Relaxed structures: P3121 GeO2(01-11) on Pmc21 ScAlN2(110) [wurtzite (10-10)]

2 cells of GeO2(01-11) on 2 of ScAlN2(110), with [2-1-10] along [001]; the film is strained by +0.1% and −4.2% in the plane and +1.9% along its normal. The learned potential PET-MAD placed the film on the substrate, for up to three pairs of terminations. DFT then relaxed up to 6 Å on each side of the interface, with the rest of the substrate held and the rest of the film rigid, and the same atoms of each slab alone.

The interface (28 Al, 36 Ge, 56 N, 72 O and 28 Sc atoms), relaxed in r2SCAN+rVV10:
220
Lattice="4.9339 0 0 0 13.5687 0 0 0 53.76" pbc="T T F"
Sc 2.516 4.677 6.7
Sc 2.516 11.462 6.7
N 4.404 1.122 6.817
N 4.404 7.907 6.817
N 4.497 4.73 6.859
N 4.497 11.514 6.859
Al 2.668 1.223 7.181
Al 2.668 8.007 7.181
N 1.935 6.409 7.632
N 1.935 13.193 7.632
Sc 4.923 2.88 7.69
Al 0.035 6.357 7.665
Sc 4.923 9.665 7.69
Al 0.035 13.141 7.665
N 2.164 2.896 7.794
N 2.164 9.681 7.794
N 4.607 6.376 9.628
N 4.607 13.16 9.628
N 4.436 2.754 9.718
Al 2.566 2.873 9.712
Sc 2.455 6.293 9.66
N 4.436 9.538 9.718
Al 2.566 9.657 9.712
Sc 2.455 13.078 9.66
N 1.969 1.298 10.522
N 1.969 8.082 10.522
Al 0.078 1.21 10.592
Sc 4.924 4.517 10.634
Al 0.078 7.995 10.592
Sc 4.924 11.301 10.634
N 2.157 4.477 10.679
N 2.157 11.261 10.679
Sc 2.464 1.184 12.52
N 4.626 1.225 12.496
Sc 2.464 7.968 12.52
N 4.626 8.01 12.496
N 4.437 4.391 12.623
Al 2.559 4.495 12.565
N 4.437 11.176 12.623
Al 2.559 11.279 12.565
N 1.97 2.951 13.432
N 1.97 9.735 13.432
Al 0.092 2.847 13.49
Sc 4.931 6.158 13.536
Al 0.092 9.631 13.49
Sc 4.931 12.943 13.536
N 2.159 6.117 13.559
N 2.159 12.901 13.559
Sc 2.464 2.81 15.416
N 4.626 2.852 15.393
Sc 2.464 9.594 15.416
N 4.626 9.636 15.393
N 4.437 6.018 15.519
Al 2.559 6.121 15.461
N 4.437 12.802 15.519
Al 2.559 12.906 15.461
N 1.97 4.577 16.329
N 1.97 11.361 16.329
Sc 4.931 1 16.432
Al 0.092 4.473 16.387
Sc 4.931 7.785 16.432
Al 0.092 11.258 16.387
N 2.159 0.959 16.456
N 2.159 7.743 16.456
Sc 2.464 4.436 18.312
N 4.626 4.478 18.289
Sc 2.464 11.221 18.312
N 4.626 11.262 18.289
N 4.437 0.86 18.416
Al 2.559 0.963 18.358
N 4.437 7.644 18.416
Al 2.559 7.748 18.358
N 1.97 6.203 19.225
N 1.97 12.988 19.225
Sc 4.931 2.627 19.328
Al 0.092 6.1 19.283
Sc 4.931 9.411 19.328
Al 0.092 12.884 19.283
N 2.159 2.585 19.352
N 2.159 9.37 19.352
N 4.614 12.823 21.142
Al 2.577 2.607 21.22
Sc 2.467 6.113 21.222
N 4.621 6.145 21.19
Sc 2.454 12.794 21.194
N 4.457 2.524 21.297
Al 2.547 9.338 21.296
N 4.437 9.275 21.346
Al 0.106 0.903 22.035
N 1.977 1.025 21.977
Sc 0.018 4.305 22.219
N 2.191 4.258 22.193
Al 0.059 7.726 22.256
N 1.962 7.822 22.278
N 2.124 10.935 22.267
Sc 4.908 11.048 22.288
N 4.616 0.849 23.85
Sc 2.493 0.893 23.96
Al 2.624 4.229 24.09
Al 2.518 11.037 24.14
N 4.481 4.162 24.185
N 4.557 7.719 24.162
Sc 2.346 7.64 24.309
N 4.386 10.977 24.321
Al 0.095 2.467 24.728
N 1.927 2.677 24.672
N 2.034 12.681 24.804
Al 4.905 9.364 25.044
N 2.435 5.708 25.237
N 1.856 9.536 25.201
Sc 0.074 12.849 25.201
Sc 4.633 5.88 25.509
O 4.883 1.767 26.361
O 0.972 7.111 26.808
O 4.163 9.297 26.784
O 0.577 4.547 26.874
Ge 2.365 9.756 26.945
Ge 2.132 5.771 27.132
O 2.219 11.452 27.34
O 2.467 2.55 27.401
Ge 0.762 2.898 27.429
O 3.644 6.757 27.385
Ge 3.626 12.474 27.675
Ge 4.91 8.091 28
O 1.556 9.003 28.265
O 2.874 0.148 28.677
O 2.192 4.851 28.687
Ge 3.261 1.838 28.786
O 4.533 11.453 28.832
O 4.858 2.538 28.939
O 4.459 8.528 29.646
O 0.249 0.218 30.227
O 2.413 2.343 30.227
Ge 2.737 5.258 30.283
Ge 0.317 12.037 30.292
O 2.367 6.949 30.42
O 4.435 4.904 30.503
O 1.972 11.551 30.459
Ge 1.238 1.366 31.078
Ge 3.566 8.017 31.055
O 1.97 4.638 31.717
O 4.437 11.422 31.717
O 0.121 2.424 31.892
Ge 0.303 4.158 31.874
O 2.588 9.208 31.892
Ge 2.77 10.942 31.874
O 2.18 0.408 32.198
O 4.647 7.192 32.198
O 4.65 4.675 33.433
O 2.183 11.459 33.433
O 2.589 2.661 33.735
O 0.122 9.446 33.735
Ge 2.769 0.926 33.755
Ge 0.302 7.71 33.755
O 4.436 0.448 33.914
O 1.969 7.232 33.914
Ge 3.645 3.774 34.55
Ge 1.178 10.558 34.55
O 1.97 0.317 35.188
O 4.437 7.102 35.188
Ge 2.77 6.622 35.346
Ge 0.303 13.406 35.346
O 2.588 4.888 35.364
O 0.121 11.672 35.364
O 4.647 2.872 35.669
O 2.18 9.656 35.669
O 4.65 0.354 36.904
O 2.183 7.139 36.904
Ge 0.302 3.39 37.226
O 0.122 5.125 37.206
Ge 2.769 10.174 37.226
O 2.589 11.91 37.206
O 1.969 2.912 37.385
O 4.436 9.696 37.385
Ge 1.178 6.238 38.021
Ge 3.645 13.022 38.021
O 4.437 2.781 38.66
O 1.97 9.566 38.66
O 2.588 0.567 38.835
Ge 2.77 2.301 38.817
O 0.121 7.351 38.835
Ge 0.303 9.086 38.817
O 2.18 5.336 39.14
O 4.647 12.12 39.14
O 2.183 2.818 40.375
O 4.65 9.602 40.375
O 0.122 0.805 40.678
Ge 2.769 5.854 40.697
O 2.589 7.589 40.678
Ge 0.302 12.638 40.697
O 4.436 5.376 40.856
O 1.969 12.16 40.856
Ge 1.204 1.893 41.491
Ge 3.671 8.678 41.491
Ge 0.31 4.728 42.248
O 1.986 5.232 42.167
Ge 2.777 11.512 42.248
O 4.453 12.016 42.167
O 0.133 3.014 42.282
O 2.6 9.799 42.282
O 2.241 1.032 42.584
O 4.708 7.816 42.584
O 4.656 5.24 43.83
O 2.189 12.024 43.83
O 4.512 1.044 44.178
Ge 2.848 1.505 44.163
O 2.045 7.828 44.178
Ge 0.381 8.289 44.163
O 2.509 3.263 44.258
O 0.042 10.048 44.258
Ge 3.228 4.745 44.644
Ge 0.761 11.529 44.644
O 2.009 0.759 45.465
O 4.476 7.543 45.465
Ge 0.282 0.764 45.832
O 2.531 5.692 45.837
Ge 2.749 7.549 45.832
O 0.064 12.476 45.837
O 4.506 1.674 47.003
O 2.039 8.458 47.003

The strained slab of P3121 GeO2(01-11) alone (36 Ge and 72 O atoms), relaxed in r2SCAN+rVV10:
108
Lattice="4.9339 0 0 0 13.5687 0 0 0 34.56" pbc="T T F"
O 4.912 0.669 7.395
O 0.355 4.128 7.42
O 3.307 11.511 7.365
O 1.786 6.973 7.793
O 4.748 9.043 7.764
O 2.255 2.244 7.89
Ge 0.525 2.416 7.918
Ge 4.039 12.892 8.182
Ge 1.048 5.481 8.422
Ge 3.579 10.084 8.465
Ge 0.82 8.11 8.924
O 2.148 9.419 9.161
O 2.882 0.025 9.275
Ge 3.023 1.774 9.398
O 4.904 6.524 9.377
O 4.691 11.543 9.359
O 4.639 2.407 9.463
O 2.192 4.609 9.464
O 4.784 8.913 10.463
O 0.278 0.097 10.887
O 2.274 2.244 10.859
Ge 2.816 5.233 10.976
O 2.614 6.97 10.988
Ge 0.396 11.924 10.987
O 2.069 11.52 11.131
O 4.45 4.675 11.171
Ge 3.797 8.071 11.675
Ge 1.226 1.234 11.806
O 2.035 4.564 12.401
O 4.502 11.348 12.401
O 0.187 2.35 12.576
Ge 0.368 4.084 12.558
O 2.654 9.134 12.576
Ge 2.835 10.869 12.558
O 2.245 0.334 12.881
O 4.712 7.119 12.881
O 4.715 4.601 14.116
O 2.248 11.385 14.116
Ge 2.834 0.852 14.438
O 2.654 2.587 14.418
Ge 0.367 7.637 14.438
O 0.187 9.372 14.418
O 4.502 0.374 14.597
O 2.035 7.158 14.597
Ge 3.71 3.7 15.233
Ge 1.243 10.485 15.233
O 2.035 0.244 15.872
O 4.502 7.028 15.872
O 2.654 4.814 16.047
Ge 2.835 6.548 16.029
O 0.187 11.598 16.047
Ge 0.368 13.333 16.029
O 4.712 2.798 16.352
O 2.245 9.582 16.352
O 4.715 0.28 17.587
O 2.248 7.065 17.587
Ge 0.367 3.316 17.909
O 0.187 5.051 17.89
Ge 2.834 10.101 17.909
O 2.654 11.836 17.89
O 2.035 2.838 18.069
O 4.502 9.622 18.069
Ge 1.243 6.164 18.704
Ge 3.71 12.949 18.704
O 4.502 2.708 19.343
O 2.035 9.492 19.343
O 2.654 0.493 19.518
Ge 2.835 2.228 19.5
O 0.187 7.278 19.518
Ge 0.368 9.012 19.5
O 2.245 5.262 19.823
O 4.712 12.046 19.823
O 2.248 2.744 21.058
O 4.715 9.529 21.058
O 0.187 0.731 21.361
Ge 2.834 5.78 21.381
O 2.654 7.515 21.361
Ge 0.367 12.565 21.381
O 4.502 5.302 21.54
O 2.035 12.086 21.54
Ge 1.269 1.819 22.174
Ge 3.736 8.604 22.174
Ge 0.375 4.654 22.931
O 2.051 5.158 22.851
Ge 2.842 11.438 22.931
O 4.518 11.942 22.851
O 0.198 2.941 22.965
O 2.665 9.725 22.965
O 2.307 0.958 23.267
O 4.774 7.742 23.267
O 4.721 5.166 24.513
O 2.255 11.951 24.513
Ge 2.914 1.431 24.847
Ge 0.447 8.216 24.847
O 4.577 0.97 24.861
O 2.574 3.19 24.941
O 2.111 7.755 24.861
O 0.107 9.974 24.941
Ge 3.293 4.671 25.327
Ge 0.826 11.456 25.327
O 2.074 0.685 26.148
O 4.541 7.469 26.148
Ge 0.347 0.691 26.515
O 2.596 5.618 26.52
Ge 2.814 7.475 26.515
O 0.129 12.402 26.52
O 4.571 1.6 27.687
O 2.104 8.385 27.687
